Relaxed structures from a DFT study of the aqueous cleavage of the Ge-Cl bond of Ge(OH)3-Cl by F⁻; 3 further explicit waters

They can include metastable forms and fragments. Learned potentials proposed many of the starting structures.

The reactants' complex (1 Cl, 1 F, 1 Ge, 9 H and 6 O atoms, charge -1, singlet), relaxed in B3LYP-D4 in a continuum of water:
18
pbc="F F F"
O 1.818 0.283 1.336
Ge 0.976 -1.262 1.164
O -0.68 -1.22 1.782
O 1.087 -1.93 -0.469
Cl 2.043 -2.653 2.441
F -1.095 1.4 -1.28
O 0.765 -0.037 -2.32
O -2.411 -0.464 -0.099
O 0.228 2.333 0.717
H 1.215 1.057 1.123
H -1.335 -0.959 1.067
H 0.988 -1.216 -1.167
H 0.053 0.561 -1.945
H 1.558 0.517 -2.383
H -2.553 -1.172 -0.746
H -1.927 0.259 -0.6
H -0.324 2.003 -0.053
H -0.405 2.5 1.432

The products' complex (1 Cl, 1 F, 1 Ge, 9 H and 6 O atoms, charge -1, singlet), relaxed in B3LYP-D4 in a continuum of water:
18
pbc="F F F"
O 0.555 -0.285 -2.212
Ge -0.755 0.856 -1.923
O -2.343 0.108 -1.722
O -0.397 2.127 -0.759
Cl -2.253 -1.448 0.949
F -0.893 1.719 -3.449
O 0.73 -1.888 -0.073
O -0.42 1.042 1.69
O 2.1 -0.187 1.688
H 0.659 -0.913 -1.437
H -2.388 -0.412 -0.875
H -0.397 1.765 0.177
H 1.255 -1.361 0.57
H -0.191 -1.842 0.271
H -1.023 0.277 1.549
H 0.472 0.636 1.77
H 2.484 -0.528 2.512
H 2.807 0.334 1.275

An intermediate (1 Cl, 1 F, 1 Ge, 9 H and 6 O atoms, charge -1, singlet), relaxed in B3LYP-D4 in a continuum of water:
18
pbc="F F F"
O 2.791 1.195 0.97
Ge 1.081 0.658 0.923
O -0.243 1.853 0.664
O 0.679 -1.093 1.055
Cl 0.883 0.914 3.306
F 1.223 0.467 -0.903
O -1.429 -1.94 -0.594
O -2.576 0.633 -0.429
O 0.119 -1.147 -2.8
H 3.056 1.391 1.884
H -0.54 2.21 1.517
H 0.549 -1.339 1.986
H -0.991 -1.788 -1.46
H -0.721 -1.717 0.05
H -2.264 -0.297 -0.496
H -1.796 1.107 -0.073
H -0.367 -0.585 -3.424
H 0.545 -0.52 -2.176
